Relaxed structures from a DFT study of these cases:
- W on Ga's site with added H near the interface of amorphous SiO2 on amorphous InGaZnO4 (model 2)
- W on Ga's site near the interface of amorphous SiO2 on amorphous InGaZnO4 (model 2)

They can include metastable forms and reference structures, such as a clean host or a free molecule. Learned potentials proposed many of the starting structures, and made any amorphous part.

A periodic cell (Ga19HIn20O150Si35WZn20, charge +2), relaxed in r2SCAN:
246
Lattice="11 0 0 0 11 0 0 0 26.7144" pbc="T T T"
In 10.989 9.007 0.049
In 8.405 5.762 0.082
Zn 9.032 1.135 0.218
O 6.995 1.433 0.177
O 3.535 9.027 0.156
Zn 10.746 3.493 0.581
O 7.258 3.926 0.555
O 6.717 6.878 0.751
Zn 5.875 0.126 0.915
O 6.779 9.445 0.915
O 9.731 10.518 0.994
Ga 2.551 10.486 1.081
Zn 2.671 7.535 1.225
O 9.739 7.785 1.298
Zn 2.376 2.53 1.662
O 3.952 6.212 1.713
O 4.228 0.036 1.791
O 9.593 2.393 1.832
O 1.453 9.15 1.818
O 1.048 4.067 1.982
O 1.615 0.83 2.132
O 9.094 5.303 2.103
Zn 10.721 6.531 2.331
In 8.483 9.194 2.253
Zn 10.574 0.677 2.42
In 7.908 3.408 2.579
In 5.724 6.63 2.587
O 3.477 3.261 3.015
O 1.477 6.804 2.986
In 2.823 5.204 3.177
O 6.633 1.982 3.409
Ga 4.569 10.232 3.448
O 7.458 7.611 3.472
O 6.761 5.041 3.649
Ga 1.641 8.566 3.628
O 8.969 10.763 3.559
In 0.05 3.544 3.711
O 3.545 8.722 3.726
Ga 8.502 5.963 3.821
O 6.365 10.145 3.769
Zn 4.826 2.351 3.973
Zn 1.941 0.766 4.153
O 0.226 1.616 4.318
Ga 7.397 0.602 4.401
O 9.173 4.02 4.407
O 3.849 0.592 4.487
O 4.43 6.211 4.452
O 10.047 6.732 4.454
O 0.945 9.979 4.632
Zn 10.139 0.085 5.146
O 1.539 4.586 5.077
Zn 6.853 8.64 5.117
Ga 5.754 5.118 5.323
Ga 3.721 7.672 5.465
O 4.613 3.595 5.608
O 1.803 7.757 5.598
O 8.626 1.262 5.675
O 5.004 8.971 6.006
Ga 2.788 3.582 6.101
In 0.271 6.286 6.081
O 6.163 0.846 6.236
O 6.634 6.686 6.189
O 8.252 9.483 6.161
In 9.098 3.162 6.389
O 7.124 4.205 6.375
In 4.262 0.06 6.517
O 2.507 1.758 6.458
Ga 1.103 9.443 6.476
O 0.008 10.934 6.947
Zn 6.193 2.606 7.02
O 9.625 5.228 7.115
O 3.945 6.658 7.102
Zn 7.847 0.291 7.296
Ga 7.827 5.732 7.264
O 2.68 9.914 7.343
Ga 0.94 1.412 7.451
O 10.88 2.905 7.491
Zn 5.549 7.731 7.527
O 10.863 8.303 7.474
Ga 9.034 8.733 7.596
O 2.658 4.088 7.873
O 7.974 2.229 8.115
O 1.033 6.135 8.238
Ga 2.88 5.906 8.342
O 8.216 7.236 8.386
O 5.266 3.528 8.476
Zn 0.085 4.449 8.636
O 4.473 0.735 8.689
Zn 3.323 2.429 8.726
O 8.386 10.025 8.81
H 5.569 6.186 9.027
O 5.433 8.804 9.063
O 1.682 1.401 9.169
O 7.313 4.946 9.19
Ga 0.677 7.855 9.243
In 3.551 9.748 9.224
O 2.613 7.781 9.629
Ga 8.559 2.72 9.769
W 5.563 4.677 9.796
Ga 8.819 6.156 9.868
O 3.787 5.491 10.003
O 0.569 9.625 10.024
Zn 9.861 10.558 9.984
O 9.89 1.507 10.21
O 9.566 4.38 10.151
O 10.344 7.157 10.287
In 7.055 8.949 10.318
Ga 0.622 2.021 10.51
O 4.14 3.041 10.636
In 5.109 1.173 10.691
O 1.107 3.821 10.774
O 7.253 2.199 11.037
O 3.536 10.654 11.15
Ga 3.559 7.146 11.229
O 7.854 7.094 11.165
O 6.14 10.54 11.432
Ga 2.816 4.046 11.522
O 8.774 9.748 11.516
O 5.962 4.773 11.614
In 1.549 10.163 11.781
Zn 10.655 4.699 11.903
O 5.224 7.814 11.896
O 0.909 1.143 12.082
O 2.904 5.756 12.341
In 9.671 7.979 12.279
In 7.719 0.435 12.387
O 2.648 8.348 12.372
Zn 6.951 3.367 12.687
In 6.697 6.466 12.821
O 10.77 6.32 12.86
In 4.356 9.594 12.923
O 2.724 3.351 13.24
Zn 1.42 7.083 13.308
O 0.275 9.114 13.334
O 6.096 1.822 13.389
O 8.065 4.762 13.443
O 10.37 3.539 13.582
O 9.036 0.836 13.806
In 0.998 2.158 13.847
O 8.185 7.606 13.828
O 2.409 10.564 13.83
In 3.388 5.009 14.308
O 5.569 10.493 14.275
O 5.27 6.152 14.394
Si 9.182 4.175 14.531
Si 1.115 9.901 14.523
Si 5.578 1.036 14.745
O 0.158 0.12 15.037
Si 9.51 0.071 15.125
O 2.136 6.478 15.137
O 4.12 1.584 15.204
O 8.879 9.603 15.258
O 8.293 3.101 15.357
Si 8.157 8.175 15.351
O 4.01 8.211 15.51
O 1.67 2.691 15.643
O 9.8 5.13 15.698
Si 5.285 7.209 15.672
O 6.58 8.132 15.739
O 1.438 8.918 15.752
O 6.579 1.283 16.001
Si 3.156 2.457 16.145
Si 2.525 7.772 16.069
O 3.901 4.003 16.18
O 9.157 0.872 16.465
Si 7.975 1.964 16.464
O 8.903 7.362 16.508
O 5.071 6.252 16.951
Si 9.377 5.924 17.063
Si 4.641 4.784 17.463
O 3.093 1.92 17.639
O 2.619 7.571 17.643
O 5.904 3.935 17.901
O 8.179 5.177 17.854
O 8.001 2.538 17.963
O 10.547 6.184 18.142
O 0.71 0.783 18.415
Si 7.404 3.924 18.52
O 3.599 4.867 18.66
Si 1.978 1.768 18.799
Si 2.587 7.938 19.228
O 1.378 3.194 19.255
O 9.849 9.773 19.266
O 2.998 9.47 19.5
Si 10.83 0.051 19.583
Si 10.847 6.556 19.707
O 1.121 7.542 19.747
O 2.874 1.095 19.968
O 7.404 3.94 20.125
O 3.635 7.047 20.055
Si 3.773 5.452 20.178
O 9.897 1.133 20.369
O 9.677 7.423 20.433
O 0.112 5.155 20.492
Si 9.272 8.984 20.612
O 0.948 10.52 20.642
Si 2.546 10.626 20.553
Si 1.234 3.991 20.66
O 5.237 5.208 20.732
O 2.631 4.729 21.048
O 7.681 9.037 20.974
Si 6.499 4.459 21.376
Si 9.37 0.582 21.811
O 0.95 2.864 21.784
O 9.805 9.97 21.846
O 7.749 0.527 21.913
O 3.175 10.529 22.009
Si 7.218 9.999 22.229
O 5.915 3.231 22.25
O 7.32 5.499 22.265
O 5.626 9.861 22.317
O 10.021 1.503 22.964
Si 4.399 10.614 23.034
Si 0.444 2.254 23.183
O 4.904 1.097 23.415
O 9.601 4.965 23.408
O 8.829 7.393 23.384
Si 8.252 5.876 23.527
Si 5.342 2.627 23.615
O 7.815 9.712 23.722
O 1.379 1.206 24.021
O 3.985 3.369 24.18
O 0.466 3.464 24.244
O 0.927 5.997 24.287
Si 8.862 8.663 24.386
O 3.893 9.914 24.393
Si 10.767 4.88 24.495
O 6.485 2.816 24.766
O 3.2 7.342 24.811
O 10.295 9.188 24.843
O 7.545 5.629 24.932
Si 2.047 6.358 25.394
Si 4 8.643 25.369
O 5.578 8.287 25.455
Si 1.213 1.245 25.643
Si 3.479 3.516 25.704
O 8.166 8.17 25.805
O 2.755 4.944 25.917
O 10.231 4.896 26.054
O 10.797 1.805 26.21
O 2.396 2.343 26.246
O 1.536 10.785 26.256
Si 6.379 2.894 26.381
Si 6.735 8.219 26.545
O 1.298 7.123 26.612
O 4.769 3.167 26.678

A periodic cell (Ga19HIn20O150Si35WZn20, charge +4), relaxed in r2SCAN:
246
Lattice="11 0 0 0 11 0 0 0 26.7144" pbc="T T T"
O 4.761 3.1 0.004
O 1.327 6.952 0.093
In -0.001 9.114 0.073
O 3.645 9.147 0.147
Zn 8.982 1.167 0.204
O 6.979 1.375 0.218
Zn 10.712 3.45 0.569
O 7.252 3.869 0.57
O 6.68 6.838 0.714
Zn 5.849 0.053 0.936
O 6.81 9.415 0.887
O 9.735 10.59 0.985
Ga 2.579 10.564 1.088
Zn 2.832 7.686 1.173
O 9.934 7.896 1.426
Zn 0.05 6.317 1.646
Zn 2.366 2.619 1.666
O 9.573 2.428 1.84
O 3.923 6.287 1.758
O 1.568 9.143 1.8
O 4.22 0.104 1.852
O 0.991 4.192 1.948
O 9.152 5.383 2.049
O 1.592 0.894 2.1
In 8.547 9.261 2.209
Zn 10.541 0.75 2.433
In 7.953 3.489 2.643
In 5.744 6.694 2.579
O 3.355 3.343 3.117
In 2.797 5.336 3.249
O 1.207 6.747 3.229
O 7.522 7.731 3.364
O 6.611 2.113 3.456
Ga 4.541 10.291 3.515
O 8.958 10.853 3.539
O 6.843 5.156 3.623
Ga 1.612 8.534 3.601
Ga 8.593 6.145 3.667
O 3.535 8.75 3.743
In 0.153 3.57 3.753
O 6.349 10.251 3.775
Zn 4.783 2.427 3.98
Zn 1.931 0.72 4.082
Ga 7.395 0.712 4.392
O 0.282 1.64 4.354
O 9.307 4.104 4.438
O 4.452 6.275 4.426
O 3.807 0.657 4.539
O 0.934 9.951 4.605
Zn 10.111 0.122 5.146
Zn 6.901 8.775 5.057
O 1.579 4.635 5.206
O 9.472 6.714 5.236
Ga 5.814 5.24 5.307
Ga 3.787 7.75 5.476
O 8.643 1.38 5.646
O 4.69 3.703 5.65
O 1.874 7.783 5.668
O 6.643 6.912 5.96
O 5.01 9.096 6.03
O 8.293 9.645 6.13
Ga 2.888 3.671 6.202
In 0.392 6.319 6.16
O 6.156 0.989 6.265
In 9.15 3.248 6.441
O 7.25 4.46 6.371
Ga 1.169 9.467 6.465
In 4.288 0.136 6.583
Ga 8.216 6.133 6.591
O 2.659 1.858 6.67
O 0.038 10.942 6.903
Zn 6.233 2.811 6.975
O 4.106 6.658 7.056
Zn 7.839 0.404 7.264
Ga 0.983 1.385 7.44
O 10.984 2.924 7.441
O 2.685 9.98 7.412
O 9.712 5.249 7.462
Zn 5.698 7.77 7.468
O 10.927 8.332 7.477
Ga 9.13 8.865 7.524
O 2.728 4.185 8.008
O 7.994 2.317 8.07
O 1.176 6.184 8.243
O 8.262 7.299 8.157
Ga 3.067 6.072 8.392
O 5.253 3.429 8.553
Zn 0.75 4.254 8.598
Zn 3.346 2.341 8.732
O 4.475 0.661 8.826
O 8.464 10.094 8.781
O 5.444 8.642 9.107
O 1.601 1.409 9.209
Ga 9.216 5.929 9.182
Ga 0.711 7.865 9.243
In 3.643 9.718 9.273
O 7.002 5.302 9.413
O 2.667 7.757 9.643
Ga 8.449 2.736 9.771
O 4.238 5.7 9.901
W 5.622 4.392 10.029
O 0.5 9.578 10.088
Zn 9.805 10.568 10.132
O 9.338 4.347 10.201
O 10.306 7.068 10.152
In 7.131 9.062 10.153
O 9.713 1.512 10.349
Ga 0.484 1.963 10.53
H 7.357 6.465 10.453
O 6.789 2.812 10.718
O 3.972 3.006 10.686
O 0.987 3.791 10.695
In 5.001 1.17 10.882
O 7.66 7.146 11.097
O 6.436 10.781 11.135
Ga 3.617 7.099 11.258
O 3.61 10.517 11.305
Ga 2.637 3.91 11.587
O 8.749 9.588 11.569
Zn 10.399 4.612 11.842
In 1.549 10.117 11.789
O 5.691 4.787 11.919
O 0.908 1.108 12.089
O 5.136 7.851 12.116
O 2.865 5.65 12.225
In 9.659 7.829 12.172
O 2.517 8.216 12.363
Zn 6.893 3.376 12.748
O 10.702 6.207 12.807
In 7.494 10.808 12.839
In 6.612 6.454 12.871
In 4.121 9.378 13.24
O 5.964 1.822 13.28
O 2.589 3.294 13.302
Zn 1.362 6.914 13.255
O 0.17 9.074 13.282
O 8.058 4.761 13.427
O 10.305 3.479 13.564
O 8.919 0.78 13.816
O 8.126 7.616 13.777
In 0.877 2.094 13.892
O 2.333 10.439 13.898
O 5.658 10.505 14.12
In 3.417 4.942 14.251
Si 9.154 4.159 14.527
O 5.22 6.087 14.45
Si 0.982 9.785 14.511
Si 5.526 1.069 14.681
O 0.074 0.037 15.034
O 2.127 6.386 15.08
Si 9.435 0.043 15.15
O 4.05 1.484 15.174
O 8.715 9.605 15.236
O 8.244 3.094 15.341
Si 8.091 8.126 15.328
O 3.932 8.193 15.43
O 1.593 2.538 15.688
O 9.798 5.101 15.684
Si 5.207 7.164 15.693
O 6.507 8.084 15.714
O 1.295 8.774 15.714
O 6.542 1.286 15.914
Si 2.438 7.686 16.029
Si 3.099 2.38 16.145
O 3.841 3.933 16.149
Si 7.928 1.961 16.449
O 9.105 0.861 16.475
O 8.867 7.326 16.457
Si 9.36 5.899 17.049
O 4.932 6.241 16.97
Si 4.567 4.731 17.446
O 3.098 1.875 17.647
O 2.582 7.528 17.594
O 5.88 3.935 17.82
O 8.158 5.152 17.823
O 7.935 2.512 17.947
O 10.522 6.189 18.12
O 0.7 0.755 18.42
Si 7.358 3.913 18.49
O 3.565 4.779 18.671
Si 1.972 1.734 18.808
Si 2.577 7.901 19.189
O 1.374 3.16 19.261
O 9.835 9.756 19.278
O 2.983 9.436 19.439
Si 10.827 0.024 19.597
Si 10.832 6.532 19.695
O 1.125 7.492 19.727
O 2.87 1.059 19.969
O 3.649 7.011 19.982
O 7.348 3.915 20.087
Si 3.749 5.42 20.172
O 9.91 1.111 20.396
O 9.683 7.404 20.438
O 0.071 5.118 20.461
Si 2.549 10.576 20.523
Si 9.28 8.963 20.631
O 0.953 10.469 20.635
Si 1.209 3.974 20.654
O 5.199 5.173 20.757
O 2.587 4.743 21.049
O 7.696 9.003 21.009
Si 6.491 4.448 21.363
Si 9.381 0.559 21.838
O 0.936 2.865 21.799
O 9.82 9.947 21.867
O 7.762 0.494 21.96
O 3.205 10.454 21.962
O 7.37 5.503 22.179
O 5.96 3.235 22.287
Si 7.245 9.961 22.268
O 5.657 9.806 22.354
O 10.024 1.49 22.992
Si 4.411 10.582 22.998
Si 0.441 2.253 23.195
O 4.903 1.072 23.365
O 9.617 4.944 23.419
O 8.869 7.36 23.388
Si 8.259 5.853 23.472
Si 5.36 2.587 23.616
O 7.843 9.668 23.767
O 1.383 1.203 24.031
O 4.001 3.318 24.197
O 0.477 3.46 24.272
O 0.931 6 24.39
Si 8.901 8.616 24.401
O 3.874 9.895 24.356
Si 10.77 4.874 24.516
O 6.48 2.741 24.8
O 7.48 5.578 24.839
O 10.334 9.145 24.863
O 3.166 7.352 24.966
O 5.61 8.282 25.418
Si 4.037 8.667 25.36
Si 2.066 6.289 25.498
Si 1.199 1.238 25.644
Si 3.497 3.455 25.714
O 8.216 8.079 25.828
O 2.799 4.887 25.955
O 10.207 4.902 26.08
O 10.779 1.791 26.21
O 2.386 2.315 26.272
O 1.524 10.774 26.269
Si 6.365 2.823 26.41
Si 6.759 8.191 26.519
In 8.29 5.654 26.705

A periodic cell (Ga19HIn20O150Si35WZn20, charge +4), relaxed in r2SCAN:
246
Lattice="11 0 0 0 11 0 0 0 26.7144" pbc="T T T"
O 4.74 3.1 0.008
In 8.264 5.657 -0.002
O 1.3 6.954 0.106
In 10.968 9.117 0.095
Zn 8.965 1.168 0.213
O 6.964 1.382 0.225
O 3.611 9.153 0.151
Zn 10.695 3.455 0.569
O 7.225 3.873 0.589
O 6.657 6.836 0.735
Zn 5.823 0.056 0.924
O 6.78 9.418 0.892
O 9.701 10.594 1.008
Ga 2.547 10.569 1.102
Zn 2.806 7.692 1.185
O 9.887 7.894 1.439
Zn 2.346 2.61 1.672
Zn 0.021 6.331 1.659
O 4.197 0.113 1.846
O 3.888 6.285 1.77
O 1.535 9.147 1.812
O 9.578 2.45 1.887
O 0.968 4.2 1.954
O 1.564 0.895 2.13
O 9.107 5.379 2.065
In 8.502 9.262 2.229
Zn 10.517 0.736 2.458
In 5.705 6.678 2.597
In 7.914 3.491 2.66
O 3.372 3.35 3.077
In 2.747 5.317 3.244
O 1.183 6.754 3.232
O 7.456 7.731 3.38
O 6.598 2.1 3.477
Ga 4.524 10.289 3.502
Ga 1.587 8.538 3.618
O 8.937 10.837 3.568
In 0.052 3.554 3.708
O 6.806 5.148 3.704
Ga 8.552 6.167 3.664
O 3.509 8.759 3.753
O 6.332 10.237 3.765
Zn 4.766 2.424 3.959
Zn 1.902 0.741 4.126
Ga 7.37 0.692 4.415
O 0.24 1.651 4.38
O 4.417 6.284 4.435
O 3.795 0.655 4.532
O 9.22 4.094 4.46
O 0.915 9.956 4.628
O 9.518 6.824 5.129
Zn 6.886 8.778 5.087
Zn 10.095 0.11 5.172
O 1.567 4.595 5.154
Ga 5.734 5.273 5.352
Ga 3.759 7.748 5.493
O 8.619 1.366 5.672
O 4.682 3.679 5.656
O 1.857 7.77 5.668
O 6.704 6.843 6.022
O 5.021 9.051 6.028
In 0.416 6.266 6.12
O 6.15 0.874 6.234
Ga 2.845 3.638 6.197
O 8.286 9.618 6.179
In 9.201 3.204 6.458
Ga 1.136 9.458 6.485
In 4.244 0.096 6.566
O 2.594 1.822 6.633
O 7.153 4.423 6.561
Ga 8.406 6.284 6.574
O 0.018 10.946 6.932
Zn 6.115 2.625 6.982
O 4.114 6.622 7.056
O 9.793 5.19 7.195
Zn 7.841 0.375 7.308
O 2.683 9.929 7.393
Ga 0.964 1.382 7.513
H 6.974 4.649 7.501
Zn 5.702 7.747 7.491
O 10.926 8.341 7.5
O 10.918 2.873 7.627
Ga 9.159 8.923 7.607
O 2.713 4.158 7.969
O 7.957 2.315 8.066
O 8.322 7.306 8.171
O 1.153 6.178 8.258
Ga 3.027 5.992 8.363
O 5.246 3.388 8.546
Zn 3.289 2.384 8.736
Zn 0.236 4.464 8.703
O 4.447 0.674 8.763
O 8.433 10.098 8.853
O 5.467 8.681 9.09
O 1.639 1.347 9.257
O 6.986 5.239 9.254
Ga 0.698 7.85 9.261
In 3.635 9.706 9.26
O 2.672 7.756 9.638
Ga 8.475 2.769 9.749
Ga 8.761 6.202 9.685
O 4.253 5.69 9.86
W 5.619 4.39 10.01
O 9.407 4.425 10.089
O 0.498 9.595 10.092
O 10.334 7.091 10.228
Zn 9.79 10.587 10.19
In 7.091 9 10.283
O 9.724 1.553 10.359
Ga 0.507 1.977 10.534
O 6.825 2.83 10.707
O 3.989 3.023 10.684
O 0.98 3.798 10.745
In 5.003 1.17 10.796
O 7.838 7.1 11.069
O 6.427 10.803 11.147
Ga 3.655 7.122 11.222
O 3.625 10.531 11.27
Ga 2.646 3.928 11.591
O 8.745 9.648 11.632
In 1.573 10.132 11.777
Zn 10.456 4.657 11.852
O 5.734 4.801 11.87
O 5.227 7.9 12.002
O 0.922 1.118 12.097
O 2.921 5.671 12.2
In 9.682 7.879 12.229
O 2.591 8.231 12.365
Zn 6.92 3.39 12.74
In 6.703 6.477 12.769
In 7.508 10.925 12.839
O 10.737 6.233 12.851
Zn 1.407 6.942 13.249
In 4.179 9.407 13.202
O 6.035 1.837 13.319
O 2.629 3.324 13.309
O 0.23 9.093 13.283
O 8.095 4.768 13.398
O 10.333 3.501 13.567
O 8.982 0.811 13.828
O 8.157 7.614 13.806
In 0.904 2.12 13.887
O 2.385 10.461 13.88
O 5.689 10.523 14.125
In 3.481 4.978 14.232
O 5.285 6.147 14.375
Si 9.173 4.173 14.523
Si 1.041 9.812 14.51
Si 5.561 1.079 14.706
O 0.125 0.053 15.042
O 2.183 6.406 15.072
Si 9.486 0.059 15.157
O 4.083 1.497 15.185
O 8.772 9.62 15.245
O 8.252 3.11 15.331
Si 8.127 8.15 15.344
O 3.983 8.216 15.403
Si 5.262 7.189 15.65
O 1.617 2.547 15.686
O 9.797 5.115 15.69
O 6.545 8.126 15.734
O 1.354 8.797 15.711
O 6.577 1.28 15.941
Si 2.499 7.708 16.016
Si 3.124 2.4 16.141
O 3.876 3.947 16.131
Si 7.963 1.976 16.449
O 9.151 0.888 16.477
O 8.895 7.349 16.481
O 4.978 6.238 16.907
Si 9.369 5.912 17.058
Si 4.594 4.75 17.427
O 3.116 1.911 17.65
O 2.646 7.555 17.584
O 5.89 3.944 17.84
O 8.162 5.175 17.837
O 7.967 2.536 17.944
O 10.537 6.182 18.129
O 0.715 0.775 18.417
Si 7.375 3.926 18.497
O 3.575 4.828 18.638
Si 1.985 1.756 18.804
Si 2.606 7.922 19.177
O 1.381 3.176 19.267
O 9.843 9.775 19.277
O 3.004 9.458 19.439
Si 10.839 0.043 19.59
Si 10.856 6.549 19.693
O 1.146 7.513 19.695
O 2.881 1.078 19.968
O 3.664 7.033 19.991
O 7.37 3.909 20.098
Si 3.766 5.439 20.15
O 9.92 1.127 20.393
O 9.711 7.424 20.443
O 0.102 5.146 20.479
Si 2.559 10.595 20.519
Si 9.295 8.979 20.63
O 0.963 10.484 20.629
Si 1.23 3.992 20.659
O 5.221 5.178 20.72
O 2.619 4.748 21.037
O 7.709 9.011 21.011
Si 6.494 4.45 21.357
Si 9.386 0.574 21.832
O 0.954 2.891 21.814
O 9.829 9.965 21.869
O 7.767 0.504 21.957
O 3.206 10.473 21.965
O 7.356 5.51 22.186
O 5.941 3.251 22.29
O 5.659 9.819 22.349
Si 7.249 9.97 22.264
O 10.022 1.512 22.985
Si 4.413 10.59 23
Si 0.439 2.269 23.197
O 4.905 1.078 23.377
O 9.594 4.939 23.431
O 8.857 7.359 23.404
Si 8.241 5.855 23.481
Si 5.347 2.598 23.62
O 7.836 9.674 23.768
O 1.368 1.211 24.042
O 3.982 3.319 24.204
O 0.463 3.467 24.288
O 0.903 6.008 24.401
Si 8.881 8.617 24.414
O 3.873 9.898 24.357
Si 10.748 4.877 24.525
O 6.465 2.756 24.807
O 7.457 5.581 24.847
O 10.309 9.149 24.887
O 3.133 7.362 24.971
O 5.579 8.27 25.435
Si 4.011 8.672 25.366
Si 2.039 6.296 25.508
Si 1.174 1.245 25.652
Si 3.475 3.459 25.719
O 8.185 8.079 25.836
O 2.777 4.894 25.959
O 10.182 4.906 26.091
O 10.75 1.794 26.22
O 2.359 2.323 26.282
O 1.493 10.784 26.286
Si 6.344 2.829 26.416
Si 6.731 8.186 26.532

A periodic cell (Ga19HIn20O150Si35WZn20, charge +4), relaxed in r2SCAN:
246
Lattice="11 0 0 0 11 0 0 0 26.7144" pbc="T T T"
O 4.762 3.111 0.006
O 1.316 6.962 0.089
In 10.993 9.119 0.073
Zn 8.981 1.173 0.186
O 6.979 1.381 0.221
O 3.635 9.152 0.152
Zn 10.721 3.464 0.543
O 7.262 3.869 0.562
O 6.662 6.844 0.708
O 6.799 9.426 0.883
Zn 5.849 0.068 0.965
O 9.711 10.594 0.97
Ga 2.573 10.563 1.103
Zn 2.816 7.689 1.177
O 9.923 7.912 1.426
Zn 0.034 6.332 1.645
Zn 2.366 2.612 1.673
O 3.905 6.286 1.763
O 1.558 9.148 1.812
O 4.211 0.107 1.874
O 9.619 2.446 1.868
O 1.01 4.193 1.918
O 9.147 5.399 2.03
O 1.57 0.893 2.122
In 8.528 9.264 2.209
Zn 10.534 0.721 2.418
In 7.952 3.493 2.631
In 5.725 6.698 2.579
O 3.344 3.323 3.144
In 2.779 5.328 3.245
O 1.199 6.749 3.219
O 7.49 7.735 3.349
O 6.628 2.091 3.431
Ga 4.545 10.283 3.536
O 8.981 10.845 3.542
O 6.831 5.154 3.6
Ga 1.601 8.528 3.616
In 0.1 3.532 3.669
Ga 8.579 6.153 3.657
O 3.525 8.748 3.756
O 6.36 10.251 3.763
Zn 4.81 2.412 3.956
Zn 1.926 0.713 4.1
Ga 7.404 0.705 4.401
O 0.313 1.67 4.441
O 9.279 4.097 4.388
O 4.442 6.26 4.447
O 3.805 0.655 4.56
O 0.935 9.948 4.625
O 1.556 4.605 5.143
Zn 6.922 8.754 5.059
Zn 10.135 0.12 5.154
O 9.443 6.764 5.192
Ga 5.837 5.224 5.294
Ga 3.785 7.749 5.486
O 8.658 1.365 5.649
O 4.698 3.673 5.617
O 1.854 7.759 5.677
Ga 2.855 3.603 6.037
O 6.667 6.881 5.978
O 5.041 9.092 6.002
In 0.358 6.282 6.13
O 8.287 9.634 6.162
O 6.176 0.973 6.252
In 9.187 3.237 6.402
O 7.25 4.431 6.361
Ga 1.165 9.454 6.489
In 4.321 0.101 6.582
Ga 8.26 6.094 6.616
O 2.644 1.877 6.735
O 0.047 10.939 6.924
Zn 6.27 2.79 6.976
O 4.092 6.755 7.101
O 9.801 5.193 7.247
Zn 7.853 0.382 7.282
O 2.71 9.951 7.403
Ga 0.943 1.403 7.488
Zn 5.745 7.779 7.468
O 10.918 8.321 7.497
O 10.951 2.919 7.576
Ga 9.116 8.846 7.56
O 2.996 4.295 7.831
H 3.973 4.166 7.913
O 8.002 2.302 8.061
O 8.259 7.26 8.164
O 1.145 6.121 8.291
Ga 2.999 6.21 8.407
O 5.234 3.396 8.544
Zn 0.049 4.495 8.737
O 4.51 0.621 8.818
Zn 3.299 2.203 8.758
O 8.439 10.052 8.828
O 5.464 8.642 9.11
O 1.597 1.337 9.251
Ga 0.641 7.843 9.26
In 3.655 9.694 9.271
O 6.962 5.257 9.374
Ga 8.711 6.203 9.694
O 2.642 7.757 9.658
Ga 8.452 2.755 9.751
O 4.221 5.68 9.873
W 5.601 4.388 10.047
O 9.379 4.416 10.107
O 0.484 9.575 10.096
O 10.301 7.064 10.229
Zn 9.784 10.576 10.154
In 7.107 9.002 10.258
O 9.707 1.541 10.358
Ga 0.483 1.97 10.542
O 6.798 2.814 10.713
O 3.942 2.986 10.654
O 0.955 3.785 10.757
In 5.015 1.16 10.878
O 7.822 7.11 11.097
O 6.417 10.759 11.184
Ga 3.637 7.098 11.259
O 3.61 10.515 11.291
Ga 2.625 3.905 11.589
O 8.76 9.642 11.623
In 1.554 10.116 11.782
Zn 10.442 4.646 11.864
O 5.676 4.765 11.914
O 5.193 7.869 12.04
O 0.908 1.103 12.098
O 2.887 5.649 12.213
In 9.664 7.867 12.236
O 2.561 8.214 12.375
Zn 6.91 3.366 12.762
In 6.683 6.458 12.777
O 10.713 6.223 12.861
In 7.516 10.854 12.865
In 4.156 9.39 13.217
O 5.974 1.824 13.292
O 2.632 3.297 13.308
Zn 1.384 6.923 13.268
O 0.208 9.084 13.29
O 8.087 4.753 13.385
O 10.329 3.492 13.575
O 8.958 0.815 13.832
O 8.133 7.608 13.814
In 0.9 2.106 13.888
O 2.364 10.449 13.889
O 5.674 10.509 14.134
In 3.475 4.957 14.232
O 5.278 6.126 14.391
Si 9.167 4.171 14.521
Si 1.02 9.798 14.518
Si 5.536 1.069 14.696
O 0.104 0.039 15.051
O 2.174 6.385 15.078
Si 9.466 0.06 15.159
O 4.061 1.479 15.187
O 8.731 9.627 15.229
O 8.24 3.112 15.326
Si 8.106 8.147 15.35
O 3.967 8.202 15.402
O 1.603 2.54 15.69
O 9.783 5.123 15.683
Si 5.247 7.175 15.659
O 1.335 8.776 15.711
O 6.528 8.114 15.751
O 6.561 1.291 15.919
Si 2.484 7.691 16.019
Si 3.109 2.389 16.144
O 3.864 3.934 16.134
Si 7.946 1.979 16.444
O 9.129 0.885 16.48
O 8.895 7.361 16.483
O 4.955 6.231 16.918
Si 9.36 5.917 17.055
Si 4.578 4.74 17.431
O 2.634 7.545 17.586
O 3.108 1.899 17.651
O 5.879 3.94 17.838
O 8.147 5.18 17.825
O 7.954 2.538 17.937
O 10.528 6.176 18.126
O 0.708 0.767 18.417
Si 7.365 3.93 18.491
O 3.564 4.814 18.646
Si 1.978 1.748 18.807
Si 2.598 7.915 19.18
O 1.376 3.171 19.262
O 9.838 9.769 19.276
O 2.999 9.451 19.435
Si 10.835 0.034 19.592
Si 10.848 6.543 19.693
O 1.137 7.508 19.697
O 2.874 1.071 19.97
O 3.656 7.025 19.991
O 7.369 3.916 20.09
Si 3.76 5.432 20.156
O 9.92 1.121 20.396
O 9.701 7.417 20.439
O 0.096 5.138 20.474
Si 2.556 10.586 20.518
Si 9.289 8.973 20.629
O 0.96 10.473 20.627
Si 1.225 3.985 20.657
O 5.216 5.176 20.722
O 2.612 4.742 21.041
O 7.704 9.01 21.01
Si 6.497 4.454 21.354
Si 9.389 0.568 21.835
O 0.951 2.877 21.803
O 9.828 9.957 21.867
O 7.769 0.503 21.957
O 3.208 10.463 21.961
O 7.365 5.516 22.174
O 5.953 3.252 22.285
Si 7.249 9.97 22.265
O 5.66 9.816 22.354
O 10.031 1.499 22.99
Si 4.412 10.591 22.997
Si 0.448 2.262 23.194
O 4.904 1.082 23.361
O 9.615 4.952 23.408
O 8.866 7.368 23.388
Si 8.257 5.861 23.467
Si 5.358 2.597 23.613
O 7.845 9.679 23.766
O 1.388 1.212 24.036
O 3.998 3.324 24.201
O 0.475 3.469 24.273
O 0.93 6.009 24.382
Si 8.896 8.622 24.402
O 3.87 9.908 24.358
Si 10.767 4.884 24.506
O 6.478 2.744 24.797
O 7.477 5.581 24.832
O 10.329 9.15 24.865
O 3.158 7.364 24.966
O 5.6 8.293 25.414
Si 4.028 8.68 25.362
Si 2.06 6.299 25.495
Si 1.2 1.244 25.647
Si 3.495 3.464 25.718
O 8.205 8.084 25.826
O 2.794 4.897 25.953
O 10.2 4.914 26.068
O 10.774 1.795 26.205
O 2.385 2.322 26.279
O 1.519 10.784 26.284
Si 6.365 2.827 26.407
Si 6.747 8.2 26.517
In 8.282 5.67 26.7
